Relaxed surfaces of ZrTiS6 (Pm)

Miller indices refer to the conventional cell with roughly a = 5.1 Å, b = 3.5 Å, c = 9.1 Å, beta = 96.5°. A slab's termination, or an adsorbate's site, needn't be the most stable one. Unless it was free, the lattice is the bulk crystal's, which may come from another functional.

A (101) slab (18 S, 3 Ti and 3 Zr atoms), relaxed in r2SCAN+rVV10 with the first 8 atoms held:
24
Lattice="3.5234 0 0 0 10.8168 0 0 0 26.2452" pbc="T T F"
S 1.762 3.626 11.654
S 0 0.696 11.899
S 0 8.276 12.943
Ti 1.762 10.068 12.914
S 1.762 4.849 13.328
Zr 0 2.937 13.429
S 1.762 1.403 14.51
S 0 9.466 14.591
S 1.762 0.648 7.456
S 0 8.6 7.73
S 0 5.552 8.566
Ti 1.762 7.371 8.865
S 1.762 1.908 9.109
Zr 0 0.003 9.239
S 0 6.446 10.401
S 1.762 9.325 10.406
S 1.762 6.643 15.914
S 0 3.602 16.021
S 0 0.404 17.145
Ti 1.762 2.195 17.098
Zr 0 5.679 17.573
S 1.762 7.617 17.752
S 1.762 4.308 18.738
S 0 1.623 18.778

A (101) slab (30 S, 5 Ti and 5 Zr atoms), relaxed in r2SCAN+rVV10 with the first 16 atoms held:
40
Lattice="3.5234 0 0 0 10.8168 0 0 0 34.5541" pbc="T T F"
S 1.762 4.849 13.328
Zr 0 2.937 13.429
S 1.762 1.403 14.51
S 0 9.466 14.591
S 1.762 6.548 15.809
S 0 3.618 16.053
S 0 0.382 17.098
Ti 1.762 2.173 17.068
S 1.762 7.772 17.483
Zr 0 5.859 17.583
S 0 1.571 18.745
S 1.762 4.325 18.665
S 1.762 9.471 19.963
S 0 6.54 20.208
Ti 1.762 5.096 21.222
S 0 3.304 21.252
S 1.762 0.652 7.454
S 0 8.605 7.735
S 0 5.559 8.572
Ti 1.762 7.378 8.872
S 1.762 1.917 9.103
Zr 0 0.012 9.238
S 0 6.451 10.408
S 1.762 9.337 10.409
S 1.762 3.621 11.658
S 0 0.71 11.896
S 0 8.292 12.932
Ti 1.762 10.087 12.923
Zr 0 8.762 21.725
S 1.762 10.673 21.654
S 1.762 7.236 22.824
S 0 4.496 22.899
S 1.762 1.671 24.209
S 0 9.438 24.322
Ti 1.762 8.037 25.408
S 0 6.246 25.46
Zr 0 0.705 25.867
S 1.762 2.642 26.048
S 1.762 10.154 27.037
S 0 7.47 27.089
